Relaxed structures from a DFT study of the Ge vacancy at the 90° Shockley partial in Ge (Fd-3m)

They can include metastable forms and reference structures, such as a clean host or a free molecule. Learned potentials proposed many of the starting structures, and made any amorphous part.

The defect in the dipole's cell (Ge575, charge -3, net moment 1 μB), relaxed in r2SCAN:
575
Lattice="19.6782 -19.7375 0.0104 21.9969 19.7375 -0.0297 0 0 16.0607" pbc="T T T"
Ge 22.775 -16.018 0.007
Ge 22.692 -13.558 0.006
Ge 18.027 -12.758 0.005
Ge 24.972 -12.687 0.006
Ge 11.003 -10.331 0.005
Ge 18.015 -10.286 0.004
Ge 24.956 -10.242 0.005
Ge 20.339 -9.457 0.005
Ge 20.385 -6.992 0.008
Ge 27.295 -6.972 0.001
Ge 15.733 -6.168 0
Ge 22.712 -6.161 0.006
Ge 29.599 -6.157 0.024
Ge 8.614 -6.149 0.002
Ge 15.843 -3.696 0.003
Ge 22.834 -3.699 0.009
Ge 29.681 -3.707 0.033
Ge 3.825 -2.876 0.013
Ge 18.219 -2.884 0.005
Ge 25.169 -2.868 0.003
Ge 18.54 -0.43 0.012
Ge 1.115 0.411 0.02
Ge 20.879 0.411 -0.005
Ge 21.163 2.866 0.003
Ge 14.36 3.018 0.016
Ge 23.511 3.696 0.002
Ge 16.664 3.762 0.004
Ge 30.643 6.018 -0.008
Ge 16.723 6.199 0.006
Ge 23.616 6.159 -0.001
Ge 19.03 7.002 -0.001
Ge 25.958 6.969 -0.001
Ge 19.049 9.449 0
Ge 25.985 9.439 -0.006
Ge 12.16 9.465 -0.013
Ge 14.46 10.261 0.023
Ge 21.352 10.28 -0.009
Ge 28.319 10.257 0.001
Ge 21.313 12.738 -0.014
Ge 28.29 12.736 -0.012
Ge 16.717 13.509 -0.016
Ge 23.618 13.564 -0.018
Ge 23.518 16.025 -0.021
Ge 31.964 -2.84 0.129
Ge 3.485 -0.413 0.074
Ge 7.949 0.45 0.067
Ge 14.43 12.692 0.053
Ge 13.931 0.639 0.275
Ge 32.568 -0.412 0.495
Ge 11.608 0.648 1.304
Ge 34.75 -0.626 1.772
Ge 11.042 3.001 1.839
Ge 12.2 -6.091 1.938
Ge 12.239 -3.583 1.87
Ge 39.307 0.399 1.938
Ge 8.716 7.077 1.937
Ge 17.014 -16.87 1.998
Ge 19.313 -16.027 2.011
Ge 19.221 -13.568 2.008
Ge 26.124 -13.522 1.997
Ge 14.488 -12.817 2.006
Ge 21.526 -12.736 2.01
Ge 14.498 -10.317 2.002
Ge 21.503 -10.277 2.01
Ge 28.383 -10.238 1.984
Ge 9.839 -9.453 2.013
Ge 16.836 -9.474 2.014
Ge 30.696 -9.478 2.005
Ge 23.808 -9.436 2.013
Ge 30.697 -7.058 2.012
Ge 16.881 -6.992 2.019
Ge 23.847 -6.983 2.014
Ge 9.846 -6.939 2.004
Ge 19.227 -6.174 2.017
Ge 26.158 -6.159 2.009
Ge 5.032 -3.687 2.026
Ge 19.344 -3.706 2.024
Ge 26.267 -3.706 2.014
Ge 35.229 -3.008 2.014
Ge 21.696 -2.877 2.014
Ge 28.579 -2.896 2.044
Ge 7.356 -2.827 2.038
Ge 14.686 -2.82 1.988
Ge 21.985 -0.421 2.004
Ge 28.859 -0.435 2
Ge 17.506 0.419 2.042
Ge 24.355 0.405 1.958
Ge 4.259 2.889 2.008
Ge 17.726 2.877 2.016
Ge 24.662 2.86 2.005
Ge 34.135 3.491 1.975
Ge 27.05 3.645 1.999
Ge 20.049 3.699 2.013
Ge 6.505 3.772 1.976
Ge 13.272 3.898 1.997
Ge 34.146 6.016 1.978
Ge 27.13 6.124 2
Ge 20.151 6.156 2.006
Ge 13.299 6.304 2.011
Ge 29.498 6.898 2.012
Ge 15.61 7.034 2.015
Ge 22.471 6.99 2.004
Ge 29.507 9.409 2.003
Ge 15.612 9.461 2.024
Ge 22.502 9.453 2.001
Ge 17.906 10.277 2.007
Ge 24.824 10.279 1.998
Ge 17.863 12.72 2.002
Ge 24.795 12.746 1.993
Ge 20.147 13.559 1.993
Ge 27.116 13.582 1.994
Ge 20.04 16.011 1.978
Ge 22.32 16.848 1.98
Ge 21.977 19.308 1.976
Ge 32.977 -6.237 2.09
Ge 32.95 -3.805 2.129
Ge 15.189 -0.388 2.084
Ge 4.665 0.437 2.079
Ge 31.679 2.712 2.072
Ge 7.081 -0.355 2.191
Ge 31.197 0.271 2.41
Ge 11.748 -0.359 3.608
Ge 35.783 0.344 3.822
Ge 11.135 -2.768 3.906
Ge 38.182 -0.437 3.935
Ge 9.885 3.859 3.86
Ge 9.873 6.283 3.921
Ge 20.498 -16.853 4.018
Ge 22.779 -16.012 4.024
Ge 15.719 -13.594 4.009
Ge 22.685 -13.56 4.019
Ge 18.039 -12.757 4.016
Ge 24.974 -12.725 4.015
Ge 11.005 -10.318 4.018
Ge 18.021 -10.289 4.017
Ge 24.943 -10.28 4.016
Ge 20.344 -9.462 4.018
Ge 27.236 -9.457 4.001
Ge 13.333 -9.44 4.002
Ge 20.386 -6.999 4.02
Ge 27.247 -7.029 4.016
Ge 13.355 -6.933 3.98
Ge 29.556 -6.29 4.019
Ge 22.707 -6.164 4.021
Ge 8.684 -6.061 4.022
Ge 15.718 -6.136 4.024
Ge 29.585 -3.883 4.036
Ge 36.334 -3.779 4.036
Ge 15.799 -3.653 4.034
Ge 22.823 -3.706 4.02
Ge 8.673 -3.537 4.017
Ge 3.795 -2.882 4.019
Ge 18.197 -2.868 4.033
Ge 25.147 -2.88 4.017
Ge 3.46 -0.419 4.021
Ge 25.378 -0.422 4.005
Ge 1.126 0.421 3.988
Ge 20.889 0.41 4.047
Ge 27.696 0.375 3.971
Ge 28.172 2.811 4.041
Ge 35.474 2.814 3.959
Ge 14.296 2.907 3.981
Ge 21.171 2.866 4.02
Ge 7.619 3.019 4.011
Ge 16.61 3.707 4.019
Ge 23.517 3.695 4.011
Ge 37.794 3.674 3.975
Ge 16.701 6.16 4.019
Ge 23.625 6.164 4.008
Ge 32.994 6.908 3.995
Ge 19.013 6.977 4.012
Ge 25.969 6.98 4.002
Ge 12.161 7.078 4.015
Ge 19.039 9.429 4.007
Ge 12.156 9.498 4.023
Ge 26.003 9.459 4.001
Ge 14.469 10.257 4.036
Ge 21.341 10.27 4.007
Ge 28.343 10.293 4
Ge 21.304 12.729 3.999
Ge 28.338 12.79 3.995
Ge 16.723 13.519 4.024
Ge 23.607 13.556 3.996
Ge 23.499 16.014 3.987
Ge 18.899 16.846 3.993
Ge 18.515 -0.415 4.093
Ge 14.043 0.444 4.064
Ge 30.618 3.559 4.113
Ge 30.64 6.065 4.065
Ge 14.446 12.682 4.062
Ge 31.816 -2.986 4.182
Ge 8.05 0.63 4.295
Ge 31.235 -0.64 4.742
Ge 10.361 0.642 5.338
Ge 28.936 -0.629 5.806
Ge 34.906 -0.45 5.942
Ge 39.361 0.408 5.934
Ge 10.921 2.985 5.868
Ge 17.007 -16.868 6.022
Ge 19.31 -16.032 6.029
Ge 19.218 -13.571 6.029
Ge 26.12 -13.507 6.038
Ge 14.547 -12.752 6.02
Ge 21.523 -12.743 6.03
Ge 14.526 -10.272 6.009
Ge 21.495 -10.285 6.03
Ge 28.389 -10.251 6.004
Ge 9.839 -9.45 6.028
Ge 16.86 -9.452 6.023
Ge 23.799 -9.455 6.024
Ge 30.689 -9.451 6.04
Ge 16.898 -6.981 6.022
Ge 23.828 -7.006 6.03
Ge 9.846 -6.943 6.027
Ge 19.241 -6.168 6.028
Ge 26.133 -6.197 6.025
Ge 12.196 -6.095 6.005
Ge 26.201 -3.761 6.034
Ge 5.012 -3.704 6.017
Ge 19.359 -3.706 6.029
Ge 12.227 -3.591 5.982
Ge 28.503 -3.012 6.025
Ge 21.709 -2.874 6.032
Ge 35.178 -2.922 6.022
Ge 7.317 -2.822 6.012
Ge 22.012 -0.422 6.047
Ge 24.35 0.42 6.039
Ge 4.262 2.9 6.022
Ge 17.709 2.869 6.03
Ge 24.646 2.875 6.028
Ge 13.233 3.745 5.998
Ge 20.04 3.691 6.023
Ge 27.018 3.683 6.025
Ge 34.31 3.652 6.011
Ge 6.513 3.794 6.039
Ge 34.224 6.13 6.003
Ge 13.268 6.192 6.008
Ge 20.146 6.152 6.019
Ge 27.114 6.154 6.02
Ge 15.577 6.99 6.025
Ge 22.469 6.982 6.015
Ge 29.467 6.965 6.035
Ge 8.731 7.053 5.957
Ge 15.596 9.431 6.038
Ge 22.499 9.446 6.012
Ge 29.495 9.452 6.017
Ge 17.901 10.241 6.017
Ge 24.821 10.269 6.008
Ge 17.874 12.682 6.011
Ge 24.788 12.736 6.002
Ge 20.151 13.554 6.007
Ge 27.106 13.568 5.998
Ge 20.061 16.013 6
Ge 22.341 16.851 6
Ge 22.042 19.319 5.976
Ge 30.687 -7.029 6.052
Ge 32.989 -6.259 6.087
Ge 32.957 -3.838 6.144
Ge 14.642 -2.819 6.068
Ge 6.798 -0.384 6.121
Ge 4.489 0.431 6.058
Ge 17.335 0.423 6.103
Ge 31.985 2.791 6.118
Ge 14.906 -0.35 6.205
Ge 32.628 0.38 6.44
Ge 10.227 -0.389 7.616
Ge 10.853 -2.802 7.912
Ge 27.992 0.347 7.92
Ge 36.044 0.376 7.919
Ge 9.887 3.845 7.911
Ge 20.495 -16.856 8.041
Ge 22.778 -16.018 8.04
Ge 15.728 -13.573 8.037
Ge 22.692 -13.558 8.038
Ge 18.046 -12.742 8.04
Ge 24.971 -12.689 8.038
Ge 11.009 -10.304 8.039
Ge 18.023 -10.273 8.038
Ge 24.953 -10.245 8.036
Ge 13.346 -9.46 8.02
Ge 20.346 -9.45 8.039
Ge 27.255 -9.422 8.013
Ge 13.382 -6.971 7.998
Ge 20.387 -6.986 8.042
Ge 27.285 -6.98 8.033
Ge 15.738 -6.162 8.033
Ge 22.713 -6.159 8.042
Ge 8.614 -6.145 8.032
Ge 36.333 -3.802 8
Ge 8.529 -3.668 8.022
Ge 15.846 -3.691 8.035
Ge 22.83 -3.696 8.046
Ge 3.828 -2.876 8.045
Ge 18.222 -2.881 8.039
Ge 25.164 -2.868 8.044
Ge 18.545 -0.428 8.049
Ge 25.56 -0.424 7.991
Ge 38.346 -0.435 7.974
Ge 20.886 0.412 8.038
Ge 28.219 2.82 7.995
Ge 35.511 2.813 8.03
Ge 7.669 2.92 8.022
Ge 21.161 2.867 8.035
Ge 14.358 3.017 8.047
Ge 23.505 3.698 8.035
Ge 37.815 3.696 8.019
Ge 16.662 3.762 8.034
Ge 30.645 6.093 8.026
Ge 16.722 6.199 8.035
Ge 23.612 6.161 8.027
Ge 9.865 6.268 7.967
Ge 32.999 6.927 8.013
Ge 12.164 7.045 8.011
Ge 19.03 6.999 8.028
Ge 25.952 6.976 8.028
Ge 19.051 9.446 8.028
Ge 25.982 9.446 8.021
Ge 12.161 9.469 8.022
Ge 14.465 10.255 8.05
Ge 21.353 10.28 8.02
Ge 28.313 10.272 8.024
Ge 21.315 12.738 8.017
Ge 28.287 12.746 8.013
Ge 16.729 13.502 8.008
Ge 23.62 13.565 8.013
Ge 23.522 16.026 8.012
Ge 18.9 16.833 8.005
Ge 29.592 -6.173 8.059
Ge 29.636 -3.726 8.072
Ge 3.49 -0.412 8.109
Ge 1.122 0.414 8.061
Ge 7.946 0.451 8.097
Ge 30.63 3.593 8.053
Ge 14.441 12.685 8.083
Ge 31.952 -2.976 8.201
Ge 13.928 0.637 8.305
Ge 32.517 -0.627 8.718
Ge 11.605 0.647 9.334
Ge 34.819 -0.641 9.754
Ge 12.24 -3.58 9.901
Ge 11.04 3 9.87
Ge 17.028 -16.867 10.05
Ge 19.323 -16.023 10.05
Ge 19.225 -13.564 10.047
Ge 26.125 -13.52 10.03
Ge 14.496 -12.805 10.045
Ge 21.53 -12.733 10.045
Ge 14.502 -10.308 10.037
Ge 21.507 -10.273 10.043
Ge 28.384 -10.235 10.018
Ge 16.84 -9.468 10.049
Ge 30.695 -9.472 10.04
Ge 9.839 -9.443 10.049
Ge 23.812 -9.431 10.046
Ge 23.854 -6.978 10.048
Ge 9.847 -6.933 10.036
Ge 26.166 -6.151 10.044
Ge 12.201 -6.086 9.971
Ge 35.233 -3.036 10.025
Ge 14.686 -2.818 10.02
Ge 22.012 -0.419 10.043
Ge 24.398 0.405 10.012
Ge 39.339 0.406 10.026
Ge 4.26 2.889 10.041
Ge 17.724 2.879 10.047
Ge 24.668 2.862 10.028
Ge 34.154 3.514 10.031
Ge 27.055 3.647 10.025
Ge 20.047 3.7 10.044
Ge 6.506 3.773 10.009
Ge 13.271 3.897 10.028
Ge 34.155 6.036 10.018
Ge 27.128 6.13 10.021
Ge 20.15 6.158 10.038
Ge 13.299 6.304 10.042
Ge 29.484 6.94 10.045
Ge 15.61 7.033 10.044
Ge 22.47 6.991 10.035
Ge 8.716 7.078 9.969
Ge 29.502 9.436 10.025
Ge 22.501 9.454 10.031
Ge 17.908 10.272 10.034
Ge 24.823 10.279 10.028
Ge 17.868 12.713 10.031
Ge 24.795 12.747 10.025
Ge 20.152 13.555 10.025
Ge 27.116 13.581 10.026
Ge 20.048 16.006 10.019
Ge 22.326 16.846 10.017
Ge 21.998 19.308 10.03
Ge 16.884 -6.987 10.053
Ge 30.696 -7.049 10.056
Ge 32.989 -6.271 10.126
Ge 19.231 -6.17 10.052
Ge 5.032 -3.687 10.059
Ge 19.348 -3.702 10.058
Ge 26.279 -3.696 10.052
Ge 21.702 -2.873 10.053
Ge 28.595 -2.884 10.099
Ge 7.356 -2.828 10.069
Ge 15.187 -0.387 10.115
Ge 28.911 -0.428 10.056
Ge 4.668 0.436 10.114
Ge 17.504 0.421 10.074
Ge 31.691 2.776 10.127
Ge 15.613 9.459 10.055
Ge 32.966 -3.852 10.222
Ge 7.083 -0.355 10.223
Ge 31.226 0.354 10.525
Ge 11.746 -0.36 11.639
Ge 11.134 -2.768 11.938
Ge 35.663 0.28 11.931
Ge 9.885 3.858 11.891
Ge 15.705 -13.614 12.049
Ge 24.98 -12.714 12.048
Ge 24.955 -10.265 12.048
Ge 13.33 -9.441 12.036
Ge 27.25 -9.431 12.033
Ge 27.279 -6.994 12.049
Ge 13.355 -6.934 12.012
Ge 8.672 -3.538 12.049
Ge 38.119 -0.45 11.975
Ge 1.138 0.422 12.036
Ge 35.445 2.765 12.02
Ge 14.296 2.908 12.012
Ge 21.175 2.867 12.048
Ge 7.62 3.018 12.043
Ge 37.767 3.65 12.011
Ge 16.61 3.709 12.05
Ge 23.524 3.694 12.039
Ge 23.627 6.163 12.037
Ge 9.872 6.281 11.952
Ge 32.984 6.904 12.035
Ge 19.012 6.98 12.044
Ge 25.972 6.977 12.032
Ge 12.16 7.077 12.046
Ge 19.038 9.431 12.041
Ge 26.004 9.457 12.03
Ge 21.341 10.268 12.039
Ge 28.343 10.291 12.036
Ge 21.304 12.726 12.034
Ge 28.337 12.788 12.028
Ge 16.723 13.511 12.047
Ge 23.607 13.553 12.03
Ge 23.499 16.01 12.024
Ge 18.892 16.843 12.025
Ge 20.503 -16.852 12.056
Ge 22.784 -16.007 12.058
Ge 22.691 -13.554 12.052
Ge 18.027 -12.766 12.052
Ge 11.005 -10.322 12.051
Ge 18.018 -10.296 12.051
Ge 20.342 -9.463 12.051
Ge 20.391 -6.999 12.053
Ge 22.714 -6.159 12.055
Ge 29.588 -6.221 12.06
Ge 8.684 -6.061 12.056
Ge 15.717 -6.137 12.057
Ge 29.674 -3.794 12.088
Ge 36.33 -3.792 12.067
Ge 15.799 -3.653 12.066
Ge 22.838 -3.7 12.055
Ge 3.796 -2.886 12.055
Ge 18.196 -2.867 12.065
Ge 25.168 -2.869 12.058
Ge 3.468 -0.422 12.06
Ge 18.517 -0.413 12.121
Ge 25.463 -0.418 12.053
Ge 14.04 0.444 12.093
Ge 20.894 0.411 12.075
Ge 27.814 0.381 12.067
Ge 28.192 2.836 12.057
Ge 30.625 6.093 12.073
Ge 16.701 6.163 12.051
Ge 12.155 9.496 12.055
Ge 14.469 10.248 12.07
Ge 14.448 12.667 12.107
Ge 31.895 -2.822 12.215
Ge 30.606 3.609 12.179
Ge 8.051 0.629 12.327
Ge 31.752 -0.298 12.973
Ge 10.362 0.641 13.37
Ge 29.183 -0.53 13.908
Ge 34.482 -0.548 13.95
Ge 10.922 2.984 13.899
Ge 14.493 -12.806 14.049
Ge 14.506 -10.31 14.037
Ge 28.388 -10.252 14.034
Ge 12.194 -6.099 14.037
Ge 12.226 -3.594 14.013
Ge 35.169 -2.934 14.043
Ge 7.316 -2.824 14.044
Ge 39.324 0.392 13.962
Ge 31.826 2.411 14.044
Ge 34.148 3.501 14.027
Ge 13.233 3.744 14.028
Ge 34.166 6.02 14.031
Ge 13.268 6.191 14.037
Ge 22.472 6.98 14.046
Ge 8.729 7.052 13.987
Ge 22.501 9.444 14.044
Ge 17.897 10.245 14.05
Ge 24.824 10.264 14.04
Ge 17.866 12.687 14.046
Ge 24.789 12.731 14.034
Ge 20.146 13.553 14.039
Ge 27.107 13.561 14.034
Ge 20.049 16.01 14.035
Ge 22.331 16.849 14.032
Ge 22.019 19.316 14.004
Ge 16.993 -16.881 14.052
Ge 19.298 -16.038 14.059
Ge 19.215 -13.576 14.06
Ge 26.121 -13.508 14.069
Ge 21.522 -12.741 14.06
Ge 21.501 -10.281 14.06
Ge 9.837 -9.457 14.06
Ge 16.842 -9.472 14.054
Ge 30.684 -9.452 14.069
Ge 23.807 -9.442 14.055
Ge 16.891 -6.995 14.052
Ge 23.85 -6.989 14.06
Ge 30.685 -7.032 14.082
Ge 9.845 -6.949 14.059
Ge 32.976 -6.258 14.118
Ge 19.236 -6.175 14.057
Ge 26.159 -6.161 14.056
Ge 5.013 -3.71 14.051
Ge 19.359 -3.71 14.058
Ge 26.267 -3.716 14.063
Ge 21.71 -2.875 14.06
Ge 28.576 -2.912 14.064
Ge 14.64 -2.819 14.099
Ge 22.021 -0.422 14.07
Ge 4.496 0.431 14.092
Ge 17.332 0.424 14.13
Ge 24.363 0.416 14.058
Ge 4.265 2.899 14.054
Ge 17.711 2.87 14.06
Ge 24.652 2.872 14.055
Ge 20.044 3.692 14.052
Ge 27.023 3.677 14.053
Ge 6.515 3.795 14.07
Ge 27.117 6.147 14.05
Ge 20.147 6.154 14.051
Ge 15.576 6.991 14.059
Ge 29.473 6.95 14.074
Ge 15.594 9.43 14.075
Ge 29.496 9.439 14.053
Ge 32.942 -3.845 14.165
Ge 6.802 -0.385 14.154
Ge 14.903 -0.35 14.233
Ge 10.229 -0.39 15.648
Ge 10.853 -2.804 15.943
Ge 27.972 0.349 15.929
Ge 35.863 0.304 15.87
Ge 9.888 3.844 15.941
Ge 13.337 -9.475 16.047
Ge 27.257 -9.415 16.041
Ge 13.379 -6.982 16.027
Ge 36.308 -3.798 16.037
Ge 25.551 -0.425 16.019
Ge 38.23 -0.442 15.961
Ge 28.204 2.813 16.038
Ge 35.448 2.758 16.017
Ge 30.629 3.498 16.008
Ge 37.762 3.659 16.036
Ge 9.865 6.267 15.996
Ge 32.979 6.893 16.032
Ge 12.164 7.043 16.04
Ge 18.877 16.838 16.03
Ge 20.492 -16.858 16.066
Ge 15.706 -13.605 16.057
Ge 8.529 -3.67 16.052
Ge 7.67 2.919 16.052
